Relaxed structures from a DFT study of these cases:
- interstitial O in TiSi2 (Cmcm)
- off-center O on Ti's site in TiSi2 (Cmcm)
- off-center O on Si's site in TiSi2 (Cmcm)

They can include metastable forms and reference structures, such as a clean host or a free molecule. Learned potentials proposed many of the starting structures, and made any amorphous part.

A periodic cell (OSi144Ti72), relaxed in r2SCAN:
217
Lattice="-10.5825 0 -10.6963 10.5825 0 -10.6963 10.5825 -13.5139 0" pbc="T T T"
Si 3.935 -6.023 -20.501
Si 1.728 -3.308 -20.501
Ti 7.06 -12.129 -18.714
Ti 10.583 -12.12 -18.716
Si 5.31 -10.156 -18.702
Si 8.827 -10.137 -18.712
Si 7.077 -7.55 -18.704
Ti 5.349 -5.353 -18.653
Ti 1.681 -5.335 -18.701
Si -0.024 -3.36 -18.706
Si 3.521 -3.394 -18.74
Si -1.772 -0.782 -18.714
Si 1.76 -0.784 -18.72
Si 3.649 -7.678 -18.649
Si 3.529 -5.994 -16.956
Si 8.821 -12.723 -16.929
Si 12.347 -12.722 -16.935
Si 7.069 -10.155 -16.925
Si 3.537 -10.148 -16.931
Si 10.587 -10.145 -16.929
Ti 5.33 -8.172 -16.894
Ti 8.829 -8.158 -16.926
Si 7.082 -5.986 -16.91
Si -1.777 -3.369 -16.927
Si 1.761 -3.371 -16.945
Si 5.289 -3.367 -16.934
Ti -0.005 -1.38 -16.931
Ti 3.526 -1.389 -16.942
Ti 14.11 -12.123 -15.156
Si 0.007 -7.547 -15.165
Ti -1.764 -5.356 -15.157
Ti 1.76 -5.36 -15.171
Ti 5.286 -5.361 -15.159
Si -0.001 -3.365 -15.155
Si 3.522 -3.373 -15.163
Si 7.051 -3.369 -15.159
Si 1.765 -0.787 -15.155
Si 5.289 -0.788 -15.158
Ti 3.528 -12.123 -15.15
Ti 7.059 -12.124 -15.145
Ti 10.586 -12.116 -15.147
Si 5.296 -10.144 -15.141
Si 8.826 -10.133 -15.14
Si 12.349 -10.127 -15.143
Si 7.073 -7.556 -15.131
Si 3.526 -7.543 -15.147
Si 10.59 -7.547 -15.141
Ti 8.819 -5.356 -15.149
Si -3.532 -3.369 -15.147
Si -5.294 -0.788 -15.148
Si -1.764 -0.786 -15.149
Si 5.292 -12.725 -13.367
Si 8.822 -12.722 -13.367
Si 12.35 -12.728 -13.37
Si 15.877 -12.728 -13.376
Si 3.524 -10.142 -13.37
Si 7.056 -10.142 -13.364
Si 10.589 -10.136 -13.358
Si 14.12 -10.148 -13.376
Ti 1.763 -8.153 -13.373
Ti 5.286 -8.154 -13.368
Ti 8.822 -8.151 -13.356
Ti 12.357 -8.15 -13.352
Si 0.002 -5.972 -13.378
Si 3.521 -5.967 -13.373
Si 7.036 -5.963 -13.376
Si 10.557 -5.964 -13.371
Si -5.293 -3.367 -13.373
Si -1.76 -3.377 -13.374
Si 1.763 -3.381 -13.377
Si 5.283 -3.38 -13.378
Si 8.806 -3.369 -13.379
Ti -3.525 -1.384 -13.369
Ti 0.001 -1.391 -13.37
Ti 3.526 -1.395 -13.374
Ti 7.05 -1.388 -13.377
Si 14.231 -7.678 -11.657
Ti -5.234 -5.353 -11.653
Ti 0 -12.12 -11.59
Ti 3.527 -12.119 -11.587
Ti 7.056 -12.12 -11.586
Ti 10.586 -12.123 -11.585
Ti 14.118 -12.13 -11.594
Ti 17.643 -12.129 -11.592
Si 15.893 -10.156 -11.605
Si 1.763 -10.132 -11.589
Si 5.288 -10.133 -11.587
Si 8.82 -10.134 -11.582
Si 12.358 -10.14 -11.578
Si -3.506 -7.55 -11.603
Si 0.002 -7.542 -11.59
Si 3.521 -7.542 -11.589
Si 7.038 -7.54 -11.59
Si 10.57 -7.519 -11.558
Ti -1.761 -5.359 -11.592
Ti 1.759 -5.359 -11.592
Ti 5.277 -5.357 -11.59
Ti 8.763 -5.348 -11.61
Ti 12.264 -5.335 -11.605
Si -3.518 -3.359 -11.591
Si 0.001 -3.37 -11.59
Si 3.521 -3.37 -11.591
Si 7.037 -3.361 -11.592
Si 10.558 -3.36 -11.6
Si -8.823 -0.784 -11.586
Si -5.289 -0.789 -11.586
Si -1.76 -0.784 -11.587
Si 1.764 -0.79 -11.588
Si 5.288 -0.791 -11.592
Si 8.811 -0.782 -11.592
Si 1.761 -12.719 -9.805
Si 5.292 -12.722 -9.805
Si 8.823 -12.721 -9.805
Si 12.35 -12.727 -9.805
Si 15.877 -12.734 -9.805
Si 19.403 -12.723 -9.805
Si 14.128 -10.171 -9.805
Si 17.652 -10.158 -9.805
Si 0.001 -10.145 -9.805
Si 3.524 -10.142 -9.805
Si 7.05 -10.142 -9.805
Si 10.587 -10.13 -9.805
Ti -1.757 -8.162 -9.805
Ti 1.761 -8.154 -9.805
Ti 5.281 -8.153 -9.805
Ti 8.791 -8.152 -9.805
Ti 12.427 -8.176 -9.805
Ti 15.924 -8.203 -9.805
O 12.88 -6.133 -9.805
Si -3.506 -5.984 -9.805
Si -0.002 -5.969 -9.805
Si 3.518 -5.969 -9.805
Si 7.021 -5.969 -9.805
Si 10.398 -5.9 -9.805
Si -5.284 -3.371 -9.805
Si -1.76 -3.379 -9.805
Si 1.761 -3.381 -9.805
Si 5.281 -3.379 -9.805
Si 8.795 -3.374 -9.805
Ti -7.049 -1.381 -9.805
Ti -3.52 -1.386 -9.805
Ti 0.001 -1.392 -9.805
Ti 3.526 -1.393 -9.805
Ti 7.047 -1.388 -9.805
Ti 10.568 -1.376 -9.805
Si 10.57 -7.519 -8.052
Ti 3.527 -12.119 -8.023
Ti 7.056 -12.12 -8.024
Ti 10.586 -12.123 -8.024
Ti 14.118 -12.13 -8.016
Si 1.763 -10.132 -8.021
Si 5.288 -10.133 -8.023
Si 8.82 -10.134 -8.028
Si 12.358 -10.14 -8.032
Si 0.002 -7.542 -8.02
Si 3.521 -7.542 -8.021
Si 7.038 -7.54 -8.02
Ti -1.761 -5.359 -8.018
Ti 1.759 -5.359 -8.018
Ti 5.277 -5.357 -8.02
Ti 8.763 -5.348 -8
Si -3.518 -3.359 -8.019
Si 0.001 -3.37 -8.02
Si 3.521 -3.37 -8.019
Si 7.037 -3.361 -8.018
Si -5.289 -0.789 -8.024
Si -1.76 -0.784 -8.023
Si 1.764 -0.79 -8.021
Si 5.288 -0.791 -8.018
Si 10.589 -10.136 -6.251
Ti 8.822 -8.151 -6.254
Ti 12.357 -8.15 -6.258
Si 5.292 -12.725 -6.243
Si 8.822 -12.722 -6.243
Si 12.35 -12.728 -6.24
Si 15.877 -12.728 -6.234
Si 3.524 -10.142 -6.24
Si 7.056 -10.142 -6.246
Ti 1.763 -8.153 -6.237
Ti 5.286 -8.154 -6.242
Si 0.002 -5.972 -6.232
Si 3.521 -5.967 -6.237
Si 7.036 -5.963 -6.234
Si 10.557 -5.964 -6.238
Si -1.76 -3.377 -6.236
Si 1.763 -3.381 -6.233
Si 5.283 -3.38 -6.231
Ti -3.525 -1.384 -6.24
Ti 0.001 -1.391 -6.24
Ti 3.526 -1.395 -6.236
Ti 7.05 -1.388 -6.233
Ti 7.059 -12.124 -4.465
Ti 10.586 -12.116 -4.463
Si 5.296 -10.144 -4.469
Si 8.826 -10.133 -4.47
Si 12.349 -10.127 -4.467
Si 7.073 -7.556 -4.479
Si 3.526 -7.543 -4.463
Ti 5.286 -5.361 -4.451
Si -0.001 -3.365 -4.455
Si -1.764 -0.786 -4.461
Si 1.765 -0.787 -4.455
Ti 1.76 -5.36 -4.438
Si 3.522 -3.373 -4.447
Si 8.821 -12.723 -2.681
Si 12.347 -12.722 -2.675
Si 7.069 -10.155 -2.685
Si 10.587 -10.145 -2.68
Ti 5.33 -8.172 -2.716
Ti 8.829 -8.158 -2.683
Si 3.529 -5.994 -2.654
Si 7.082 -5.986 -2.7
Si 1.761 -3.371 -2.665
Ti -0.005 -1.38 -2.679
Ti 3.526 -1.389 -2.668
Si 8.827 -10.137 -0.898
Si 3.521 -3.394 -0.87

A periodic cell (OSi144Ti72), relaxed in r2SCAN:
217
Lattice="-10.5825 0 -10.6963 10.5825 0 -10.6963 10.5825 -13.5139 0" pbc="T T T"
Si 7.059 -10.137 -20.5
Si 1.764 -3.378 -20.49
Si 3.624 -3.438 -18.772
Ti 7.045 -12.111 -18.719
Ti 10.583 -12.115 -18.715
Si 5.291 -10.127 -18.718
Si 8.821 -10.132 -18.719
Si 3.535 -7.562 -18.725
Si 7.064 -7.549 -18.722
Ti 1.764 -5.378 -18.741
Ti 5.324 -5.39 -18.731
Si -1.804 -0.77 -18.718
Si 1.764 -0.787 -18.695
O 1.764 -1.992 -17.354
Si 1.764 -3.641 -16.993
Si 8.79 -12.72 -16.928
Si 12.346 -12.664 -16.933
Si 7.053 -10.134 -16.935
Si 10.58 -10.132 -16.933
Ti 5.294 -8.151 -16.937
Ti 8.821 -8.148 -16.936
Si 3.541 -5.989 -16.944
Si 7.068 -5.974 -16.934
Si 5.313 -3.406 -16.933
Ti -0.164 -1.363 -16.909
Ti 3.692 -1.363 -16.909
Ti 3.525 -12.116 -15.151
Si 1.764 -10.13 -15.154
Si 5.289 -10.126 -15.153
Si 0 -7.552 -15.156
Si 3.528 -7.552 -15.156
Si 7.056 -7.548 -15.152
Si 10.582 -7.546 -15.151
Ti -1.771 -5.37 -15.154
Ti 1.764 -5.364 -15.154
Ti 5.298 -5.37 -15.154
Si -0.014 -3.379 -15.161
Si 3.541 -3.379 -15.161
Ti 7.043 -12.105 -15.146
Ti 10.566 -12.088 -15.146
Ti 14.126 -12.088 -15.146
Si 8.814 -10.12 -15.149
Si 12.346 -10.118 -15.146
Ti 8.825 -5.367 -15.15
Si 7.069 -3.38 -15.148
Si -5.3 -0.788 -15.148
Si -1.811 -0.775 -15.13
Si 5.339 -0.775 -15.13
Si 1.764 -0.676 -15.132
Si 5.286 -12.727 -13.365
Si 8.811 -12.711 -13.363
Si 12.346 -12.677 -13.353
Si 15.882 -12.711 -13.363
Si 3.526 -10.137 -13.371
Si 7.051 -10.134 -13.368
Si 10.577 -10.13 -13.369
Si 14.116 -10.13 -13.369
Ti 1.764 -8.147 -13.373
Ti 5.289 -8.148 -13.37
Ti 8.814 -8.144 -13.368
Ti 12.346 -8.146 -13.367
Si 0 -5.97 -13.372
Si 3.527 -5.97 -13.372
Si 7.054 -5.97 -13.371
Si 10.583 -5.97 -13.368
Si -1.765 -3.382 -13.377
Si 1.764 -3.378 -13.373
Si 5.292 -3.382 -13.377
Si 8.824 -3.386 -13.365
Ti -3.542 -1.396 -13.357
Ti 0 -1.389 -13.377
Ti 3.527 -1.389 -13.377
Ti 7.07 -1.396 -13.357
Ti 0.002 -12.116 -11.59
Ti 3.525 -12.116 -11.59
Ti 7.05 -12.117 -11.584
Ti 10.579 -12.113 -11.584
Ti 14.113 -12.113 -11.584
Ti 17.642 -12.117 -11.584
Si -1.76 -10.128 -11.585
Si 1.764 -10.126 -11.589
Si 5.287 -10.128 -11.585
Si 8.815 -10.127 -11.588
Si 12.346 -10.124 -11.586
Si 15.877 -10.127 -11.588
Si -3.521 -7.548 -11.59
Si 0.003 -7.547 -11.59
Si 3.524 -7.547 -11.59
Si 7.049 -7.548 -11.59
Si 10.579 -7.55 -11.589
Si 14.113 -7.55 -11.589
Ti -5.284 -5.369 -11.592
Ti -1.758 -5.364 -11.594
Ti 1.764 -5.364 -11.584
Ti 5.286 -5.364 -11.594
Ti 8.811 -5.369 -11.592
Ti 12.346 -5.369 -11.59
Si -7.058 -3.379 -11.578
Si -3.516 -3.378 -11.597
Si 0.004 -3.371 -11.595
Si 3.523 -3.371 -11.595
Si 7.044 -3.378 -11.597
Si 10.585 -3.379 -11.578
Si -8.819 -0.782 -11.571
Si -5.297 -0.785 -11.578
Si -1.761 -0.787 -11.59
Si 1.764 -0.781 -11.595
Si 5.289 -0.787 -11.59
Si 8.825 -0.785 -11.578
Si 1.764 -12.701 -9.807
Si 5.292 -12.716 -9.803
Si 8.82 -12.727 -9.805
Si 12.346 -12.727 -9.805
Si 15.872 -12.727 -9.805
Si 19.4 -12.716 -9.803
Si 0.003 -10.143 -9.802
Si 3.524 -10.143 -9.802
Si 7.051 -10.137 -9.804
Si 10.581 -10.137 -9.805
Si 14.111 -10.137 -9.805
Ti 1.764 -8.151 -9.805
Ti 8.812 -8.152 -9.809
Ti 15.88 -8.152 -9.809
Ti -1.759 -8.15 -9.807
Ti 5.287 -8.15 -9.807
Ti 12.346 -8.146 -9.806
Si -3.513 -5.974 -9.812
Si 0.004 -5.971 -9.808
Si 3.524 -5.971 -9.808
Si 7.04 -5.974 -9.812
Si 10.567 -5.971 -9.811
Si 14.125 -5.971 -9.811
Si -5.261 -3.395 -9.824
Si -1.755 -3.386 -9.809
Si 1.764 -3.383 -9.808
Si 5.282 -3.386 -9.809
Si 8.788 -3.395 -9.824
Ti -7.047 -1.399 -9.781
Ti -3.516 -1.398 -9.809
Ti 0.003 -1.392 -9.808
Ti 3.525 -1.392 -9.808
Ti 7.043 -1.398 -9.809
Ti 10.575 -1.399 -9.781
Si 10.486 -3.438 -8.076
Ti 3.527 -12.115 -8.019
Ti 7.065 -12.111 -8.022
Ti 10.584 -12.116 -8.023
Ti 14.109 -12.116 -8.023
Si 1.764 -10.127 -8.019
Si 5.289 -10.132 -8.022
Si 8.819 -10.127 -8.022
Si 12.346 -10.13 -8.024
Si 10.575 -7.562 -8.029
Si 0.003 -7.545 -8.023
Si 3.525 -7.545 -8.023
Si 7.046 -7.549 -8.025
Ti -1.753 -5.367 -8.025
Ti 1.764 -5.363 -8.024
Ti 5.28 -5.367 -8.025
Ti 8.786 -5.39 -8.034
Si -3.506 -3.382 -8.026
Si 0.005 -3.374 -8.024
Si 3.522 -3.374 -8.024
Si 7.033 -3.382 -8.026
Si -5.251 -0.77 -8.022
Si -1.756 -0.787 -8.021
Si 1.764 -0.787 -8.022
Si 5.283 -0.787 -8.021
Si 5.32 -12.72 -6.232
Si 8.825 -12.728 -6.237
Si 12.346 -12.727 -6.238
Si 15.868 -12.728 -6.237
Si 3.53 -10.132 -6.237
Si 7.057 -10.134 -6.239
Si 10.582 -10.139 -6.24
Si 14.11 -10.139 -6.24
Ti 8.816 -8.151 -6.241
Ti 12.346 -8.158 -6.245
Ti 1.764 -8.149 -6.239
Ti 5.289 -8.148 -6.24
Si 0.004 -5.972 -6.239
Si 3.524 -5.972 -6.239
Si 7.042 -5.974 -6.238
Si 10.569 -5.989 -6.248
Si -1.751 -3.393 -6.237
Si 1.764 -3.387 -6.238
Si 5.279 -3.393 -6.237
Si 8.797 -3.406 -6.237
Ti -3.51 -1.403 -6.237
Ti 0.001 -1.396 -6.237
Ti 3.526 -1.396 -6.237
Ti 7.037 -1.403 -6.237
Ti 10.585 -12.116 -4.455
Si 5.296 -10.12 -4.452
Si 8.821 -10.126 -4.457
Si 3.528 -7.546 -4.455
Si 7.054 -7.548 -4.456
Ti 1.764 -5.365 -4.455
Ti 5.285 -5.367 -4.453
Si 0.005 -3.376 -4.452
Si 3.523 -3.376 -4.452
Si 7.041 -3.38 -4.452
Si -1.755 -0.788 -4.452
Si 1.764 -0.788 -4.453
Ti 7.067 -12.105 -4.45
Si 8.824 -12.727 -2.669
Si 12.346 -12.731 -2.671
Si 7.059 -10.134 -2.672
Si 10.584 -10.137 -2.675
Ti 5.296 -8.144 -2.672
Ti 8.821 -8.148 -2.674
Si 3.527 -5.97 -2.672
Si 7.056 -5.97 -2.674
Si 1.764 -3.389 -2.667
Si 5.286 -3.386 -2.669
Ti 0.004 -1.396 -2.665
Ti 3.524 -1.396 -2.665

A periodic cell (OSi144Ti72), relaxed in r2SCAN:
217
Lattice="-10.5825 0 -10.6963 10.5825 0 -10.6963 10.5825 -13.5139 0" pbc="T T T"
Ti 1.862 -5.502 -18.81
Ti 7.047 -12.114 -18.718
Ti 10.577 -12.117 -18.719
Si 5.296 -10.133 -18.718
Si 8.817 -10.129 -18.718
Si 3.563 -7.555 -18.707
Si 7.066 -7.548 -18.723
Ti 5.32 -5.377 -18.725
Si 3.586 -3.39 -18.745
Si 1.743 -0.806 -18.702
Si -1.782 -0.743 -18.713
O 0.975 -3.89 -18.013
Si 8.802 -12.696 -16.919
Si 12.339 -12.718 -16.934
Si 7.055 -10.138 -16.932
Si 10.58 -10.139 -16.933
Ti 5.3 -8.158 -16.933
Ti 8.823 -8.153 -16.936
Si 7.065 -5.976 -16.936
Si 3.523 -5.929 -16.937
Si -1.795 -3.365 -16.907
Si 5.312 -3.395 -16.938
Ti 3.527 -1.418 -16.94
Ti -0.06 -1.278 -16.869
Si 1.825 -3.28 -16.71
Ti 3.526 -12.121 -15.152
Ti 14.111 -12.12 -15.154
Si 1.767 -10.131 -15.157
Si 5.288 -10.13 -15.152
Si 7.06 -7.551 -15.151
Si 3.531 -7.53 -15.162
Si 10.584 -7.549 -15.155
Ti -1.761 -5.356 -15.157
Ti 8.821 -5.364 -15.154
Si 7.062 -3.376 -15.156
Si -5.297 -0.779 -15.151
Si 5.294 -0.79 -15.153
Ti 7.047 -12.109 -15.145
Ti 10.571 -12.103 -15.14
Si 8.816 -10.124 -15.147
Si 12.345 -10.129 -15.15
Si 0.001 -7.583 -15.139
Ti 1.786 -5.371 -15.102
Ti 5.303 -5.371 -15.148
Si -3.543 -3.366 -15.142
Si -0.011 -3.356 -15.146
Si 3.595 -3.391 -15.1
Si -1.792 -0.764 -15.132
Si 1.762 -0.764 -15.137
Si 5.287 -12.723 -13.365
Si 8.809 -12.707 -13.358
Si 12.345 -12.705 -13.362
Si 15.873 -12.724 -13.372
Si 3.527 -10.143 -13.37
Si 7.053 -10.136 -13.366
Si 10.579 -10.135 -13.368
Si 14.11 -10.141 -13.372
Ti 1.767 -8.159 -13.366
Ti 5.291 -8.153 -13.372
Ti 12.346 -8.152 -13.372
Ti 8.819 -8.147 -13.367
Si -0.002 -5.978 -13.372
Si 3.536 -5.98 -13.36
Si 7.053 -5.975 -13.372
Si 10.585 -5.969 -13.378
Si -1.769 -3.375 -13.363
Si 1.764 -3.373 -13.357
Si 5.305 -3.38 -13.359
Si 8.821 -3.383 -13.378
Ti -3.537 -1.387 -13.361
Ti -0.007 -1.381 -13.36
Ti 3.535 -1.387 -13.359
Ti 7.056 -1.393 -13.374
Ti 0.001 -12.124 -11.585
Ti 3.526 -12.12 -11.585
Ti 7.05 -12.116 -11.582
Ti 10.58 -12.114 -11.583
Ti 14.111 -12.117 -11.586
Ti 17.636 -12.12 -11.592
Si 1.764 -10.135 -11.586
Si 5.288 -10.132 -11.586
Si 8.816 -10.127 -11.584
Si 12.346 -10.125 -11.582
Si 15.877 -10.134 -11.591
Si 3.527 -7.554 -11.584
Si 7.049 -7.553 -11.59
Si 14.122 -7.578 -11.605
Si -3.52 -7.549 -11.593
Si 0.002 -7.549 -11.587
Si 10.58 -7.531 -11.585
Ti -5.273 -5.363 -11.604
Ti -1.76 -5.363 -11.591
Ti 1.766 -5.364 -11.586
Ti 5.29 -5.362 -11.587
Ti 8.809 -5.37 -11.604
Ti 12.359 -5.375 -11.612
Si -3.522 -3.373 -11.591
Si 0.001 -3.372 -11.587
Si 3.526 -3.371 -11.583
Si 7.036 -3.369 -11.606
Si 10.583 -3.384 -11.608
Si -8.813 -0.794 -11.594
Si -5.296 -0.788 -11.584
Si -1.767 -0.782 -11.584
Si 1.762 -0.78 -11.586
Si 5.29 -0.783 -11.587
Si 8.814 -0.784 -11.593
Si 8.764 -3.414 -9.88
Si 12.382 -3.387 -9.869
Si 1.763 -12.739 -9.798
Si 5.289 -12.729 -9.802
Si 8.818 -12.723 -9.802
Si 12.346 -12.721 -9.803
Si 15.872 -12.722 -9.806
Si 19.396 -12.712 -9.81
Si 0.001 -10.144 -9.803
Si 3.525 -10.145 -9.802
Si 7.052 -10.14 -9.803
Si 10.581 -10.139 -9.804
Si 14.117 -10.14 -9.804
Si 17.642 -10.143 -9.808
Ti -1.759 -8.155 -9.808
Ti 1.763 -8.155 -9.803
Ti 5.287 -8.155 -9.804
Ti 8.817 -8.151 -9.809
Ti 15.894 -8.164 -9.812
Ti 12.346 -8.15 -9.818
Si -3.514 -5.974 -9.81
Si 0.003 -5.972 -9.807
Si 3.524 -5.972 -9.805
Si 7.041 -5.979 -9.811
Si 14.163 -6.011 -9.843
Si 10.573 -5.926 -9.804
Si -5.28 -3.385 -9.809
Si -1.759 -3.383 -9.807
Si 1.762 -3.381 -9.804
Si 5.282 -3.38 -9.805
Ti -7.047 -1.384 -9.811
Ti -3.524 -1.394 -9.805
Ti -0.001 -1.392 -9.805
Ti 3.525 -1.39 -9.804
Ti 7.044 -1.389 -9.813
Ti 10.58 -1.403 -9.822
Si 10.273 -3.16 -8.07
Ti 3.524 -12.123 -8.017
Ti 7.054 -12.121 -8.022
Ti 10.582 -12.119 -8.023
Ti 14.108 -12.117 -8.023
Si 1.763 -10.135 -8.02
Si 5.288 -10.135 -8.021
Si 8.817 -10.133 -8.024
Si 12.347 -10.128 -8.026
Si 0.002 -7.546 -8.023
Si 3.525 -7.546 -8.022
Si 7.047 -7.544 -8.023
Si 10.577 -7.549 -8.039
Ti -1.756 -5.365 -8.024
Ti 1.763 -5.363 -8.023
Ti 5.279 -5.363 -8.024
Ti 8.754 -5.368 -8.037
Si -3.512 -3.377 -8.027
Si 0.002 -3.373 -8.024
Si 3.522 -3.372 -8.022
Si 7.03 -3.366 -8.022
Si -5.288 -0.798 -8.024
Si -1.762 -0.788 -8.023
Si 1.762 -0.786 -8.022
Si 5.284 -0.782 -8.022
Si 5.291 -12.73 -6.241
Si 8.82 -12.726 -6.241
Si 12.346 -12.723 -6.241
Si 15.868 -12.718 -6.239
Si 3.526 -10.142 -6.239
Si 7.053 -10.144 -6.24
Si 10.583 -10.142 -6.241
Si 14.112 -10.142 -6.239
Ti 1.764 -8.154 -6.24
Ti 5.29 -8.155 -6.24
Ti 8.813 -8.162 -6.241
Ti 12.354 -8.161 -6.243
Si 0.003 -5.972 -6.241
Si 3.526 -5.97 -6.241
Si 7.046 -5.97 -6.236
Si 10.583 -6.047 -6.225
Si -1.757 -3.385 -6.242
Si 1.763 -3.383 -6.241
Si 5.284 -3.38 -6.239
Ti -3.523 -1.396 -6.24
Ti 0.001 -1.394 -6.24
Ti 3.524 -1.391 -6.239
Ti 7.038 -1.38 -6.232
Ti 7.055 -12.124 -4.459
Ti 10.584 -12.12 -4.458
Si 5.292 -10.136 -4.459
Si 8.819 -10.137 -4.459
Si 7.057 -7.55 -4.46
Si 3.528 -7.548 -4.461
Ti 1.768 -5.365 -4.462
Ti 5.293 -5.363 -4.458
Si 0.003 -3.375 -4.462
Si 3.527 -3.374 -4.459
Si -1.761 -0.788 -4.459
Si 1.763 -0.785 -4.458
Si 8.821 -12.723 -2.677
Si 12.346 -12.723 -2.674
Si 7.058 -10.145 -2.678
Si 10.585 -10.147 -2.674
Ti 5.297 -8.157 -2.682
Ti 8.82 -8.16 -2.673
Si 3.535 -5.977 -2.679
Si 7.063 -5.973 -2.681
Si 1.768 -3.386 -2.687
Si 5.292 -3.381 -2.676
Ti 0 -1.395 -2.681
Ti 3.527 -1.393 -2.679
Si 8.821 -10.135 -0.893
Si 3.533 -3.374 -0.9
